Relaxed structures from a DFT study of hexafluorobutadiene adsorbed on bare monoclinic HfO2(-111)

They can include metastable forms and reference structures, such as a clean host or a free molecule. Learned potentials proposed many of the starting structures, and made any amorphous part.

A slab (C4F6Hf36O72), relaxed in r2SCAN+rVV10 with the first 36 atoms held:
118
Lattice="11.8704 0 0 -4.9449 11.0328 0 0 0 30" pbc="T T F"
O 7.925 3.174 5
O 2.319 6.852 5
O -3.286 10.529 5
O 10.59 0.415 5.448
O 4.985 4.093 5.448
O -0.62 7.771 5.448
O 4.385 0.5 5.553
O -1.22 4.177 5.553
O 5.045 7.855 5.553
O 8.164 0.628 5.949
Hf 9.442 2.306 5.904
O 2.559 4.306 5.949
Hf 3.837 5.984 5.904
O -3.046 7.983 5.949
Hf -1.768 9.662 5.904
O 1.771 1.988 6.135
O 8.036 5.665 6.135
O 2.431 9.343 6.135
Hf 3.791 2.556 6.16
Hf -1.815 6.234 6.16
Hf 4.451 9.911 6.16
Hf 6.25 0.095 6.445
Hf 0.579 0.316 6.425
Hf 0.645 3.773 6.445
Hf 6.844 3.994 6.425
Hf 6.91 7.45 6.445
Hf 1.239 7.671 6.425
O 5.826 2.099 6.943
O 0.221 5.776 6.943
O 6.486 9.454 6.943
O -0.571 2.208 7.154
O 5.695 5.886 7.154
O 0.089 9.564 7.154
O 8.513 3.061 7.492
O 2.908 6.738 7.492
O -2.697 10.416 7.492
O 3.737 2.901 8.133
O -1.871 6.588 8.123
O 4.396 10.241 8.131
O 6.638 0.176 8.501
O 1.03 3.844 8.493
O 7.298 7.54 8.498
O 0.226 0.262 8.729
O 6.496 3.946 8.737
O 0.887 7.632 8.727
Hf 5.482 2.034 9.033
Hf -0.114 5.705 9.048
Hf 6.145 9.37 9.034
O 4.213 0.432 9.193
O -1.389 4.107 9.194
O 4.876 7.78 9.208
Hf -0.279 2.245 9.267
Hf 5.99 5.926 9.286
Hf 0.363 9.599 9.279
Hf 8.542 3.545 9.499
Hf 2.93 7.164 9.485
Hf -2.681 10.903 9.483
O 9.639 1.674 9.554
O 4.059 5.34 9.577
O -1.563 9.043 9.595
Hf 8.386 0.104 9.724
Hf -2.827 7.43 9.748
Hf 2.754 3.77 9.76
O 1.764 1.845 10.041
O 8.034 5.521 10.05
O 2.442 9.172 10.039
O 1.634 5.595 10.231
O 7.22 1.922 10.278
O -3.988 9.28 10.289
O -1.132 6.55 10.62
O 5.184 10.251 10.642
O 4.514 2.876 10.654
O -0.285 2.679 11.273
O 6.037 6.42 11.3
O 0.446 10.138 11.312
O 8.829 3.56 11.616
O 3.26 7.241 11.633
O -2.364 10.941 11.597
O 3.08 11.022 11.809
O 2.42 3.697 11.851
O -3.146 7.37 11.865
Hf 2.19 9.051 12.148
Hf 1.383 1.824 12.345
Hf 7.605 1.986 12.335
Hf 7.707 5.451 12.349
O 0.843 7.549 12.259
Hf -3.605 9.361 12.336
Hf 2.018 5.702 12.437
O 0.237 0.122 12.616
Hf 4.481 3.232 12.619
O 6.498 3.771 12.619
O 0.057 5.139 12.625
Hf -1.106 6.904 12.623
Hf 5.142 10.596 12.611
Hf -0.644 10.877 12.789
O 5.71 1.423 12.896
Hf -1.201 3.505 12.851
Hf 5.12 7.121 12.92
O 6.379 8.84 12.889
O 9.468 1.577 13.208
O 3.983 5.232 13.155
O -1.712 9.045 13.215
O 3.265 1.669 13.296
O -2.321 5.348 13.331
O 3.938 9.049 13.26
O 0.321 2.644 13.763
O 6.648 6.262 13.789
O 1 9.845 13.853
C 1.492 6.411 14.662
F 0.134 6.949 14.68
C 1.172 9.72 15.181
C 2.36 7.43 15.307
F 1.417 5.322 15.493
F 3.593 6.896 15.515
C 2.269 8.742 15.555
F 1.51 10.937 15.709
F -0.019 9.403 15.766
F 3.366 9.354 16.014

A slab (C4F6Hf36O72), relaxed in r2SCAN+rVV10 with the first 36 atoms held:
118
Lattice="11.8704 0 0 -4.9449 11.0328 0 0 0 30" pbc="T T F"
O 7.925 3.174 5
O 2.319 6.852 5
O -3.286 10.529 5
O 10.59 0.415 5.448
O 4.985 4.093 5.448
O -0.62 7.771 5.448
O 4.385 0.5 5.553
O -1.22 4.177 5.553
O 5.045 7.855 5.553
O 8.164 0.628 5.949
Hf 9.442 2.306 5.904
O 2.559 4.306 5.949
Hf 3.837 5.984 5.904
O -3.046 7.983 5.949
Hf -1.768 9.662 5.904
O 1.771 1.988 6.135
O 8.036 5.665 6.135
O 2.431 9.343 6.135
Hf 3.791 2.556 6.16
Hf -1.815 6.234 6.16
Hf 4.451 9.911 6.16
Hf 6.25 0.095 6.445
Hf 0.579 0.316 6.425
Hf 0.645 3.773 6.445
Hf 6.844 3.994 6.425
Hf 6.91 7.45 6.445
Hf 1.239 7.671 6.425
O 5.826 2.099 6.943
O 0.221 5.776 6.943
O 6.486 9.454 6.943
O -0.571 2.208 7.154
O 5.695 5.886 7.154
O 0.089 9.564 7.154
O 8.513 3.061 7.492
O 2.908 6.738 7.492
O -2.697 10.416 7.492
O 3.742 2.897 8.133
O -1.867 6.586 8.131
O 4.39 10.246 8.126
O 6.639 0.186 8.496
O 1.036 3.863 8.497
O 7.295 7.521 8.506
O 0.229 0.269 8.736
O 6.5 3.947 8.733
O 0.884 7.621 8.729
Hf 5.489 2.018 9.034
Hf -0.127 5.706 9.033
Hf 6.144 9.39 9.062
O 4.209 0.439 9.194
O -1.397 4.112 9.159
O 4.881 7.771 9.226
Hf -0.28 2.244 9.275
Hf 5.969 5.921 9.282
Hf 0.384 9.611 9.271
Hf 8.548 3.518 9.465
Hf 2.922 7.217 9.482
Hf -2.679 10.884 9.511
O 9.652 1.68 9.588
O 4.028 5.352 9.555
O -1.548 9.031 9.58
Hf 2.77 3.762 9.738
Hf -2.832 7.47 9.742
Hf 8.393 0.063 9.762
O 1.775 1.841 10.041
O 8.045 5.511 10.048
O 2.413 9.192 10.046
O 7.227 1.925 10.284
O 1.61 5.603 10.284
O -3.968 9.273 10.268
O 5.128 10.211 10.622
O 4.537 2.906 10.65
O -1.1 6.552 10.654
O -0.225 2.834 11.255
O 5.996 6.273 11.34
O 0.418 10.145 11.267
O 8.826 3.596 11.59
O 3.243 7.232 11.591
O -2.373 10.915 11.64
O 2.448 3.698 11.832
O -3.195 7.359 11.834
O 8.038 0.023 11.866
Hf 7.791 5.377 12.184
O 0.164 0.149 12.293
Hf 1.423 1.776 12.291
Hf 7.611 2.016 12.335
Hf 1.99 5.677 12.338
Hf 2.051 9.178 12.342
Hf -3.625 9.368 12.398
O 0.885 7.486 12.549
Hf 4.481 3.24 12.618
Hf -1.135 6.932 12.62
O 6.31 8.735 12.615
O 6.52 3.837 12.691
Hf 5.142 10.611 12.693
O 5.708 1.509 12.848
Hf 4.951 7.208 12.785
Hf -1.153 3.469 12.883
O 0.115 5.182 12.937
Hf -0.538 10.847 12.863
O 9.479 1.665 13.209
O 3.878 5.324 13.239
O -1.663 8.946 13.156
O 3.281 1.701 13.293
O -2.341 5.352 13.292
O 3.897 8.999 13.295
O 0.342 2.55 13.741
O 0.985 9.972 13.767
O 6.656 6.29 13.871
F -4.16 10.014 14.531
F 8.224 7.641 14.701
C 6.267 10.269 14.834
C 7.088 6.901 14.981
C 6.017 7.764 15.607
C 5.767 9.086 15.6
F 11.283 0.287 15.686
F 7.495 5.982 15.893
F 5.13 6.974 16.256
F 4.673 9.458 16.271

A slab (C4F6Hf36O72), relaxed in r2SCAN+rVV10 with the first 36 atoms held:
118
Lattice="11.8704 0 0 -4.9449 11.0328 0 0 0 30" pbc="T T F"
O 7.925 3.174 5
O 2.319 6.852 5
O -3.286 10.529 5
O 10.59 0.415 5.448
O 4.985 4.093 5.448
O -0.62 7.771 5.448
O 4.385 0.5 5.553
O -1.22 4.177 5.553
O 5.045 7.855 5.553
O 8.164 0.628 5.949
Hf 9.442 2.306 5.904
O 2.559 4.306 5.949
Hf 3.837 5.984 5.904
O -3.046 7.983 5.949
Hf -1.768 9.662 5.904
O 1.771 1.988 6.135
O 8.036 5.665 6.135
O 2.431 9.343 6.135
Hf 3.791 2.556 6.16
Hf -1.815 6.234 6.16
Hf 4.451 9.911 6.16
Hf 6.25 0.095 6.445
Hf 0.579 0.316 6.425
Hf 0.645 3.773 6.445
Hf 6.844 3.994 6.425
Hf 6.91 7.45 6.445
Hf 1.239 7.671 6.425
O 5.826 2.099 6.943
O 0.221 5.776 6.943
O 6.486 9.454 6.943
O -0.571 2.208 7.154
O 5.695 5.886 7.154
O 0.089 9.564 7.154
O 8.513 3.061 7.492
O 2.908 6.738 7.492
O -2.697 10.416 7.492
O 3.737 2.891 8.131
O -1.88 6.536 8.127
O 4.394 10.243 8.13
O 6.638 0.178 8.5
O 1.026 3.851 8.51
O 7.291 7.537 8.492
O 0.228 0.275 8.737
O 6.492 3.938 8.732
O 0.886 7.615 8.725
Hf 5.485 2.025 9.033
Hf -0.111 5.701 9.039
Hf 6.141 9.382 9.032
O 4.225 0.426 9.209
O 4.872 7.788 9.21
Hf -0.301 2.246 9.341
O -1.376 4.099 9.285
Hf 5.985 5.92 9.269
Hf 0.379 9.588 9.273
Hf 8.535 3.529 9.505
Hf 2.928 7.206 9.507
O -1.577 9.03 9.528
Hf -2.666 10.869 9.459
O 9.628 1.671 9.564
O 4.046 5.35 9.564
Hf 8.368 0.069 9.744
Hf 2.776 3.783 9.739
Hf -2.843 7.439 9.727
O 1.793 1.828 10.031
O 8.028 5.506 10.042
O 2.423 9.178 10.038
O 7.226 1.924 10.285
O 1.622 5.597 10.282
O -3.991 9.288 10.266
O 4.519 2.889 10.638
O -1.079 6.635 10.6
O 5.189 10.265 10.639
O 6.001 6.409 11.268
O 0.376 10.003 11.295
O -0.261 2.529 11.404
O 3.177 7.219 11.642
O -2.389 10.92 11.58
O 8.835 3.565 11.666
O 2.42 3.652 11.821
O -3.189 7.379 11.796
O 3.049 10.994 11.812
Hf 1.51 1.668 12.161
Hf 7.608 1.965 12.338
Hf 7.641 5.471 12.336
Hf -3.611 9.353 12.334
Hf 1.979 5.643 12.389
Hf 2.07 9.098 12.355
Hf 4.477 3.216 12.611
O 6.489 3.772 12.61
O -0.012 5.085 12.599
Hf -1.15 6.905 12.571
Hf 5.127 10.575 12.613
O 0.264 0.123 12.743
O 0.874 7.418 12.723
O 5.703 1.45 12.842
O 6.358 8.82 12.801
Hf 5.061 7.142 12.863
Hf -0.513 10.794 12.891
Hf -1.339 3.551 12.972
O 3.934 5.239 13.147
O 9.48 1.509 13.151
O -1.749 8.973 13.215
O 3.273 1.645 13.292
O -2.381 5.448 13.263
O 3.933 9.028 13.313
O 6.577 6.285 13.766
O 1.001 9.939 13.783
O 0.673 2.725 13.853
F 1.625 5.216 14.665
F 10.281 3.484 14.881
C 1.257 2.917 14.984
C 1.772 4.059 15.476
F 1.396 1.823 15.739
C 2.372 4.315 16.737
F 3.639 4.801 16.738
C 1.802 4.078 17.92
F 0.577 3.649 18.07
F 2.423 4.205 19.064

A slab (C4F6Hf36O72), relaxed in r2SCAN+rVV10 with the first 36 atoms held:
118
Lattice="11.8704 0 0 -4.9449 11.0328 0 0 0 30" pbc="T T F"
O 7.925 3.174 5
O 2.319 6.852 5
O -3.286 10.529 5
O 10.59 0.415 5.448
O 4.985 4.093 5.448
O -0.62 7.771 5.448
O 4.385 0.5 5.553
O -1.22 4.177 5.553
O 5.045 7.855 5.553
O 8.164 0.628 5.949
Hf 9.442 2.306 5.904
O 2.559 4.306 5.949
Hf 3.837 5.984 5.904
O -3.046 7.983 5.949
Hf -1.768 9.662 5.904
O 1.771 1.988 6.135
O 8.036 5.665 6.135
O 2.431 9.343 6.135
Hf 3.791 2.556 6.16
Hf -1.815 6.234 6.16
Hf 4.451 9.911 6.16
Hf 6.25 0.095 6.445
Hf 0.579 0.316 6.425
Hf 0.645 3.773 6.445
Hf 6.844 3.994 6.425
Hf 6.91 7.45 6.445
Hf 1.239 7.671 6.425
O 5.826 2.099 6.943
O 0.221 5.776 6.943
O 6.486 9.454 6.943
O -0.571 2.208 7.154
O 5.695 5.886 7.154
O 0.089 9.564 7.154
O 8.513 3.061 7.492
O 2.908 6.738 7.492
O -2.697 10.416 7.492
O 3.738 2.885 8.131
O -1.865 6.569 8.128
O 4.388 10.264 8.136
O 6.648 0.18 8.506
O 1.031 3.851 8.5
O 7.293 7.538 8.496
O 0.232 0.279 8.731
O 6.485 3.933 8.735
O 0.893 7.625 8.738
Hf 5.499 2.011 9.035
Hf -0.116 5.705 9.031
Hf 6.115 9.403 9.067
O 4.215 0.43 9.184
O -1.389 4.111 9.215
O 4.865 7.782 9.182
Hf -0.302 2.248 9.295
Hf 5.982 5.927 9.262
Hf 0.391 9.608 9.276
Hf 8.526 3.54 9.484
Hf 2.934 7.218 9.503
Hf -2.663 10.867 9.464
O 9.641 1.693 9.589
O 4.036 5.346 9.564
O -1.556 9.025 9.566
Hf 2.781 3.772 9.726
Hf -2.845 7.438 9.728
Hf 8.424 0.056 9.811
O 1.767 1.826 10.043
O 8.019 5.524 10.016
O 2.425 9.196 10.075
O 7.228 1.914 10.301
O 1.606 5.584 10.277
O -3.975 9.284 10.261
O 4.508 2.87 10.648
O -1.091 6.562 10.642
O 5.172 10.237 10.659
O 5.99 6.41 11.263
O 0.409 10.108 11.282
O -0.247 2.707 11.352
O 8.825 3.619 11.597
O 3.203 7.206 11.601
O -2.364 10.938 11.589
O 2.413 3.663 11.818
O -3.189 7.372 11.808
O 8.061 0.014 11.934
Hf 1.512 1.684 12.17
Hf 7.589 2.021 12.344
Hf 7.632 5.5 12.321
Hf 1.983 5.661 12.333
Hf 2.086 9.125 12.348
Hf -3.629 9.365 12.314
O 0.247 0.141 12.566
Hf 4.455 3.233 12.616
O 6.467 3.807 12.582
Hf -1.146 6.926 12.602
O 0.868 7.458 12.612
Hf -1.343 3.546 12.828
O 6.358 8.813 12.795
O 5.693 1.492 12.903
O 0.075 5.126 12.88
Hf 5.047 7.161 12.862
Hf 5.132 10.581 12.887
Hf -0.507 10.818 12.886
O 9.446 1.777 13.242
O 3.853 5.257 13.214
O -1.74 8.963 13.195
O 3.246 1.676 13.298
O -2.366 5.397 13.275
O 3.895 8.935 13.315
O 0.404 2.559 13.839
O 6.571 6.28 13.762
O 0.986 9.931 13.778
F 5.471 10.723 14.779
C 0.57 2.472 15.153
F -1.463 3.643 15.21
F 1.157 1.312 15.525
F 1.418 3.474 15.589
C -0.756 2.618 15.863
C 10.592 1.966 16.833
F 9.597 0.036 17.632
C 10.224 1.167 17.794
F 10.401 1.418 19.07

A slab (C4F6Hf36O72), relaxed in r2SCAN+rVV10 with the first 36 atoms held:
118
Lattice="11.8704 0 0 -4.9449 11.0328 0 0 0 30" pbc="T T F"
O 7.925 3.174 5
O 2.319 6.852 5
O -3.286 10.529 5
O 10.59 0.415 5.448
O 4.985 4.093 5.448
O -0.62 7.771 5.448
O 4.385 0.5 5.553
O -1.22 4.177 5.553
O 5.045 7.855 5.553
O 8.164 0.628 5.949
Hf 9.442 2.306 5.904
O 2.559 4.306 5.949
Hf 3.837 5.984 5.904
O -3.046 7.983 5.949
Hf -1.768 9.662 5.904
O 1.771 1.988 6.135
O 8.036 5.665 6.135
O 2.431 9.343 6.135
Hf 3.791 2.556 6.16
Hf -1.815 6.234 6.16
Hf 4.451 9.911 6.16
Hf 6.25 0.095 6.445
Hf 0.579 0.316 6.425
Hf 0.645 3.773 6.445
Hf 6.844 3.994 6.425
Hf 6.91 7.45 6.445
Hf 1.239 7.671 6.425
O 5.826 2.099 6.943
O 0.221 5.776 6.943
O 6.486 9.454 6.943
O -0.571 2.208 7.154
O 5.695 5.886 7.154
O 0.089 9.564 7.154
O 8.513 3.061 7.492
O 2.908 6.738 7.492
O -2.697 10.416 7.492
O 3.723 2.886 8.136
O -1.863 6.571 8.132
O 4.398 10.257 8.127
O 6.631 0.175 8.507
O 1.04 3.86 8.502
O 7.3 7.535 8.495
O 0.226 0.268 8.732
O 6.497 3.947 8.737
O 0.889 7.621 8.736
Hf -0.108 5.691 9.034
Hf 6.143 9.379 9.03
Hf 5.461 2.047 9.075
O 4.214 0.416 9.232
O -1.4 4.119 9.179
O 4.874 7.789 9.179
Hf -0.275 2.259 9.265
Hf 5.983 5.919 9.276
Hf 0.36 9.603 9.285
Hf 8.535 3.539 9.505
Hf 2.939 7.191 9.461
Hf -2.684 10.889 9.488
O 9.654 1.679 9.577
O 4.041 5.36 9.57
O -1.577 9.022 9.556
Hf 8.379 0.11 9.723
Hf -2.835 7.428 9.738
Hf 2.814 3.733 9.806
O 2.431 9.192 10.026
O 1.752 1.834 10.068
O 8.03 5.52 10.05
O 7.228 1.917 10.287
O 1.624 5.596 10.29
O -4.002 9.265 10.279
O 5.164 10.231 10.641
O 4.505 2.881 10.657
O -1.073 6.572 10.652
O -0.255 2.814 11.253
O 6.009 6.423 11.282
O 0.399 9.979 11.354
O 8.811 3.567 11.623
O 3.205 7.293 11.57
O -2.364 10.864 11.579
O -3.166 7.366 11.836
O 3.069 11.015 11.812
O 2.444 3.714 11.912
Hf 2.186 9.055 12.164
Hf 1.365 1.825 12.33
Hf 7.668 5.439 12.331
Hf 1.994 5.713 12.34
Hf -3.622 9.341 12.33
Hf 7.573 1.98 12.353
O 0.216 0.129 12.537
O 6.483 3.763 12.587
Hf -1.135 6.913 12.618
Hf 5.128 10.603 12.604
O 0.898 7.533 12.694
O 5.651 1.388 12.796
Hf -1.217 3.501 12.848
Hf -0.681 10.869 12.818
Hf 4.454 3.246 12.879
O 0.088 5.194 12.859
Hf 5.088 7.142 12.893
O 6.367 8.864 12.911
O 9.521 1.603 13.138
O 3.188 1.597 13.233
O 3.836 5.432 13.224
O -1.728 8.983 13.248
O -2.341 5.375 13.309
O 3.92 9.035 13.289
O 0.288 2.614 13.759
O 6.608 6.272 13.766
O 1.139 9.988 13.89
F 7.573 0.482 14.639
F 4.717 3.27 14.787
C 1.603 10.583 14.962
F 4.231 0.02 15.183
C 5.486 0.328 15.717
F 2.23 9.721 15.803
C 5.604 1.169 16.677
F 6.027 3.319 17.419
C 5.795 2.052 17.615
F 5.783 1.777 18.899

The free adsorbate (C4F6), relaxed in r2SCAN+rVV10:
10
C4F6
F -0.322 -2.814 -0.335
C -0.303 -1.514 -0.473
F -1.267 -1.088 -1.253
C 0.575 -0.715 0.134
F 1.544 -1.289 0.875
C 0.578 0.721 0.069
F 1.735 1.307 -0.302
C -0.462 1.509 0.339
F -0.447 2.81 0.198
F -1.63 1.072 0.747
